Relaxed structures: P-4m2 Ga2AsP(112) [zincblende (110)] on Fm-3m K2Se(110)

1 cell of Ga2AsP(112) on 1 of K2Se(110), with [1-10] along [1-10]; the film is strained by −2.4% and −2.7% in the plane and +1.6% along its normal. The learned potential PET-MAD placed the film on the substrate, for up to three pairs of terminations. DFT then relaxed up to 6 Å on each side of the interface, with the rest of the substrate held and the rest of the film rigid, and the same atoms of each slab alone.

The interface (12 As, 24 Ga, 14 K, 12 P and 7 Se atoms), relaxed in r2SCAN+rVV10:
69
Lattice="5.3996 0 0 0 7.6361 0 0 0 53.76" pbc="T T F"
K 2.695 1.771 6.524
K 2.695 5.866 6.52
Se 5.392 7.634 6.661
Se 2.693 3.818 9.118
K 5.395 1.921 9.233
K 5.396 5.715 9.238
Se 0 0 11.885
K 2.7 1.909 11.885
K 2.7 5.727 11.885
K 0 1.909 14.585
Se 2.7 3.818 14.585
K 0 5.727 14.585
Se 0 0 17.284
K 2.7 1.909 17.284
K 2.7 5.727 17.284
K 5.308 2.017 19.867
Se 2.686 3.817 19.931
K 0.058 5.754 20.048
K 2.324 1.279 22.046
Se 4.972 0.016 22.593
K 3.69 4.65 23.078
Ga 0.37 0.385 24.913
As 1.73 2.42 24.859
P 1.735 6.136 24.979
Ga 0.563 4.31 25.637
As 4.348 0.462 26.927
Ga 2.878 2.346 27.024
Ga 2.918 6.184 26.997
P 4.239 4.255 27.144
Ga 0.179 0.484 29.044
P 1.597 2.339 29.019
Ga 0.251 4.239 29.04
As 1.612 6.203 29.038
P 4.278 0.452 31.027
Ga 2.91 2.342 30.979
As 4.307 4.271 31.026
Ga 2.908 6.199 31.074
Ga 0.21 0.443 32.971
As 1.607 2.371 33.018
P 1.578 6.189 33.019
Ga 0.208 4.3 33.066
As 4.307 0.472 35.01
P 4.278 4.29 35.01
Ga 2.91 6.18 34.963
Ga 2.908 2.4 35.057
Ga 0.208 0.501 37.049
P 1.578 2.391 37.002
Ga 0.21 4.28 36.954
As 1.607 6.209 37.001
Ga 2.91 2.381 38.946
P 4.278 0.491 38.993
As 4.307 4.31 38.993
Ga 2.908 6.238 39.04
Ga 0.21 0.482 40.937
As 1.607 2.411 40.984
Ga 0.208 4.339 41.032
P 1.578 6.228 40.985
Ga 2.915 6.206 42.918
As 4.331 0.498 42.986
Ga 2.942 2.441 42.981
P 4.307 4.33 43
P 1.592 2.43 44.916
Ga 0.185 4.29 45.029
As 1.597 6.228 44.951
Ga 0.224 0.551 45.069
Ga 3.266 2.407 46.522
Ga 3.36 6.258 46.56
P 4.467 0.549 47.137
As 4.508 4.296 47.258

The strained slab of P-4m2 Ga2AsP(112) [zincblende (110)] alone (12 As, 24 Ga and 12 P atoms), relaxed in r2SCAN+rVV10:
48
Lattice="5.3996 0 0 0 7.6361 0 0 0 35.84" pbc="T T F"
As 1.817 2.394 6.653
P 1.761 6.132 6.774
Ga 0.67 0.43 7.361
Ga 0.56 4.275 7.402
Ga 2.92 6.137 8.84
Ga 2.869 2.395 8.894
As 4.3 0.462 8.967
P 4.286 4.253 9.002
P 1.606 2.352 10.923
Ga 0.24 4.242 10.94
As 1.633 6.186 10.926
Ga 0.212 0.478 11.01
P 4.281 0.448 12.942
Ga 2.913 2.338 12.894
As 4.31 4.267 12.941
Ga 2.911 6.195 12.989
Ga 0.213 0.439 14.886
As 1.61 2.367 14.933
P 1.581 6.185 14.934
Ga 0.211 4.296 14.98
As 4.31 0.468 16.924
P 4.281 4.286 16.925
Ga 2.913 6.176 16.877
Ga 2.911 2.396 16.972
P 1.581 2.386 18.917
Ga 0.213 4.276 18.869
As 1.61 6.205 18.916
Ga 0.211 0.497 18.963
P 4.281 0.487 20.908
Ga 2.913 2.377 20.86
As 4.31 4.306 20.907
Ga 2.911 6.234 20.955
Ga 0.213 0.478 22.852
As 1.61 2.407 22.899
Ga 0.211 4.335 22.947
P 1.581 6.224 22.9
Ga 2.918 6.202 24.833
As 4.334 0.494 24.901
Ga 2.945 2.437 24.896
P 4.31 4.326 24.915
P 1.595 2.426 26.831
Ga 0.188 4.286 26.944
As 1.6 6.224 26.866
Ga 0.227 0.547 26.983
Ga 3.269 2.403 28.437
Ga 3.363 6.254 28.475
P 4.47 0.545 29.052
As 4.511 4.292 29.172
